Relaxed point defects in LuHf2N2 (R-3m)

Each is one defect in a periodic cell, named by the atoms that it adds and removes. Nearby atoms may have rearranged, and its site needn't be the most stable one. Unless it was free, the lattice is the bulk crystal's, which may come from another functional.

One N vacancy (Hf24Lu12N23), relaxed in r2SCAN:
59
Lattice="4.9003 -8.4876 0 -3.2669 15.089 7.8715 -16.3344 24.5197 15.7429" pbc="T T T"
Hf -0.004 -0.002 5.241
Hf -1.644 2.837 5.222
Hf 1.631 2.85 5.221
Hf -3.266 5.645 5.222
Hf -0.001 5.658 5.227
Hf -1.617 8.475 5.221
N -1.635 4.714 6.462
N 1.634 4.716 6.466
N -3.268 7.547 6.462
N 0.001 7.544 6.466
N -4.899 10.372 6.462
N -1.64 10.37 6.464
Lu -3.226 9.454 7.834
Lu -3.266 3.773 7.867
Lu -1.64 6.603 7.874
Lu 1.631 6.6 7.867
Lu -4.902 12.253 7.874
N -1.62 8.489 9.287
N -6.541 11.32 9.284
N -3.259 11.328 9.287
N -8.168 14.138 9.284
N -4.896 14.148 9.284
Hf -6.52 13.211 10.523
Hf -3.268 13.205 10.514
Hf -4.899 16.03 10.514
Hf -6.551 18.852 10.495
Hf -4.9 10.427 10.563
Hf -8.121 16.006 10.563
Hf -8.156 12.266 13.098
Hf -9.799 15.09 13.091
Hf -6.543 15.086 13.082
Hf -11.433 17.919 13.091
Hf -8.169 17.917 13.086
Hf -9.808 20.741 13.082
N -9.805 16.972 14.33
N -11.432 19.807 14.336
N -13.064 22.634 14.336
N -6.523 16.968 14.352
N -8.167 19.817 14.352
N -9.79 22.64 14.351
Lu -13.061 18.862 15.737
Lu -9.804 18.859 15.734
Lu -8.168 21.649 15.713
Lu -14.697 21.695 15.737
Lu -11.428 21.694 15.744
Lu -13.071 24.518 15.734
Lu -9.837 24.54 15.713
N -13.071 20.745 17.148
N -13.072 26.403 17.147
N -9.807 20.732 17.16
N -14.703 23.583 17.151
N -11.45 23.579 17.16
N -16.33 26.401 17.151
Hf -13.067 22.624 18.386
Hf -14.698 25.464 18.361
Hf -11.42 25.458 18.365
Hf -16.342 28.297 18.386
Hf -13.064 28.306 18.365
Hf -14.751 31.092 18.445
